Relaxed structures from a DFT study of W (Im-3m); in tension along [211]

They can include metastable forms, forms that only their symmetry keeps from distorting, and reference structures, such as a clean host or a free molecule. Many lattices were held, and may come from another functional.

The crystal (W), relaxed in r2SCAN with its tensile strain held at 1% and its other strains free:
{"group": "C2/m", "cell": {"a": 3.184, "b": 4.467, "c": 2.735, "beta": 124.88}, "sites": [["W", "2a", 0, 0, 0]]}

The crystal (W), relaxed in r2SCAN with its tensile strain held at 2.5% and its other strains free:
{"group": "C2/m", "cell": {"a": 3.208, "b": 4.447, "c": 2.724, "beta": 124.3}, "sites": [["W", "2a", 0, 0, 0]]}

The crystal (W), relaxed in r2SCAN with its tensile strain held at 5% and its other strains free:
{"group": "C2/m", "cell": {"a": 3.247, "b": 4.411, "c": 2.708, "beta": 123.28}, "sites": [["W", "2a", 0, 0, 0]]}

The crystal (W), relaxed in r2SCAN with its tensile strain held at 7.5% and its other strains free:
{"group": "C2/m", "cell": {"a": 3.291, "b": 4.371, "c": 2.697, "beta": 122.38}, "sites": [["W", "2a", 0, 0, 0]]}

The crystal (W), relaxed in r2SCAN with its tensile strain held at 10% and its other strains free:
{"group": "C2/m", "cell": {"a": 3.337, "b": 4.329, "c": 2.685, "beta": 121.55}, "sites": [["W", "2a", 0, 0, 0]]}

The crystal (W), relaxed in r2SCAN with its tensile strain held at 12.5% and its other strains free:
{"group": "C2/m", "cell": {"a": 3.39, "b": 4.284, "c": 2.677, "beta": 120.89}, "sites": [["W", "2a", 0, 0, 0]]}

The crystal (W), relaxed in r2SCAN with its tensile strain held at 15% and its other strains free:
{"group": "C2/m", "cell": {"a": 3.451, "b": 4.237, "c": 2.67, "beta": 120.49}, "sites": [["W", "2a", 0, 0, 0]]}

The crystal (W), relaxed in r2SCAN with its tensile strain held at 17.5% and its other strains free:
{"group": "C2/m", "cell": {"a": 3.539, "b": 4.169, "c": 2.67, "beta": 120.86}, "sites": [["W", "2a", 0, 0, 0]]}

The crystal (W), relaxed in r2SCAN with its tensile strain held at 20% and its other strains free:
{"group": "C2/m", "cell": {"a": 3.666, "b": 4.066, "c": 2.682, "beta": 122.31}, "sites": [["W", "2a", 0, 0, 0]]}

The crystal (W), relaxed in r2SCAN with its tensile strain held at 18.75% and its other strains free:
{"group": "C2/m", "cell": {"a": 3.59, "b": 4.13, "c": 2.672, "beta": 121.24}, "sites": [["W", "2a", 0, 0, 0]]}

The crystal (W), relaxed in r2SCAN with its tensile strain held at 16.24% and its other strains free:
{"group": "C2/m", "cell": {"a": 3.494, "b": 4.203, "c": 2.671, "beta": 120.66}, "sites": [["W", "2a", 0, 0, 0]]}

The crystal (W), relaxed in PBEsol with its tensile strain held at 1% and its other strains free:
{"group": "C2/m", "cell": {"a": 3.17, "b": 4.447, "c": 2.723, "beta": 124.88}, "sites": [["W", "2a", 0, 0, 0]]}

The crystal (W), relaxed in PBEsol with its tensile strain held at 2.5% and its other strains free:
{"group": "C2/m", "cell": {"a": 3.194, "b": 4.427, "c": 2.712, "beta": 124.28}, "sites": [["W", "2a", 0, 0, 0]]}

The crystal (W), relaxed in PBEsol with its tensile strain held at 5% and its other strains free:
{"group": "C2/m", "cell": {"a": 3.235, "b": 4.392, "c": 2.696, "beta": 123.32}, "sites": [["W", "2a", 0, 0, 0]]}

The crystal (W), relaxed in PBEsol with its tensile strain held at 7.5% and its other strains free:
{"group": "C2/m", "cell": {"a": 3.28, "b": 4.353, "c": 2.684, "beta": 122.45}, "sites": [["W", "2a", 0, 0, 0]]}

The crystal (W), relaxed in PBEsol with its tensile strain held at 10% and its other strains free:
{"group": "C2/m", "cell": {"a": 3.328, "b": 4.309, "c": 2.674, "beta": 121.69}, "sites": [["W", "2a", 0, 0, 0]]}

The crystal (W), relaxed in PBEsol with its tensile strain held at 12.5% and its other strains free:
{"group": "C2/m", "cell": {"a": 3.382, "b": 4.264, "c": 2.665, "beta": 121.09}, "sites": [["W", "2a", 0, 0, 0]]}

The crystal (W), relaxed in PBEsol with its tensile strain held at 17.5% and its other strains free:
{"group": "C2/m", "cell": {"a": 3.539, "b": 4.147, "c": 2.658, "beta": 121.26}, "sites": [["W", "2a", 0, 0, 0]]}

The crystal (W), relaxed in PBEsol with its tensile strain held at 20% and its other strains free:
{"group": "C2/m", "cell": {"a": 3.688, "b": 4.038, "c": 2.67, "beta": 123.37}, "sites": [["W", "2a", 0, 0, 0]]}

The crystal (W), relaxed in PBEsol with its tensile strain held at 15% and its other strains free:
{"group": "C2/m", "cell": {"a": 3.451, "b": 4.213, "c": 2.659, "beta": 120.91}, "sites": [["W", "2a", 0, 0, 0]]}

The crystal (W), relaxed in PBEsol with its tensile strain held at 15.85% and its other strains free:
{"group": "C2/m", "cell": {"a": 3.477, "b": 4.192, "c": 2.658, "beta": 120.92}, "sites": [["W", "2a", 0, 0, 0]]}

The crystal (W), relaxed in RPBE with its tensile strain held at 1% and its other strains free:
{"group": "C2/m", "cell": {"a": 3.213, "b": 4.507, "c": 2.76, "beta": 124.89}, "sites": [["W", "2a", 0, 0, 0]]}

The crystal (W), relaxed in RPBE with its tensile strain held at 2.5% and its other strains free:
{"group": "C2/m", "cell": {"a": 3.238, "b": 4.487, "c": 2.748, "beta": 124.31}, "sites": [["W", "2a", 0, 0, 0]]}

The crystal (W), relaxed in RPBE with its tensile strain held at 5% and its other strains free:
{"group": "C2/m", "cell": {"a": 3.28, "b": 4.45, "c": 2.733, "beta": 123.35}, "sites": [["W", "2a", 0, 0, 0]]}

The crystal (W), relaxed in RPBE with its tensile strain held at 7.5% and its other strains free:
{"group": "C2/m", "cell": {"a": 3.325, "b": 4.411, "c": 2.721, "beta": 122.49}, "sites": [["W", "2a", 0, 0, 0]]}

The crystal (W), relaxed in RPBE with its tensile strain held at 10% and its other strains free:
{"group": "C2/m", "cell": {"a": 3.374, "b": 4.368, "c": 2.71, "beta": 121.73}, "sites": [["W", "2a", 0, 0, 0]]}

The crystal (W), relaxed in RPBE with its tensile strain held at 12.5% and its other strains free:
{"group": "C2/m", "cell": {"a": 3.43, "b": 4.322, "c": 2.702, "beta": 121.15}, "sites": [["W", "2a", 0, 0, 0]]}

The crystal (W), relaxed in RPBE with its tensile strain held at 17.5% and its other strains free:
{"group": "C2/m", "cell": {"a": 3.59, "b": 4.203, "c": 2.696, "beta": 121.38}, "sites": [["W", "2a", 0, 0, 0]]}

The crystal (W), relaxed in RPBE with its tensile strain held at 20% and its other strains free:
{"group": "C2/m", "cell": {"a": 3.744, "b": 4.087, "c": 2.71, "beta": 123.56}, "sites": [["W", "2a", 0, 0, 0]]}

The crystal (W), relaxed in RPBE with its tensile strain held at 15% and its other strains free:
{"group": "C2/m", "cell": {"a": 3.501, "b": 4.269, "c": 2.697, "beta": 120.99}, "sites": [["W", "2a", 0, 0, 0]]}
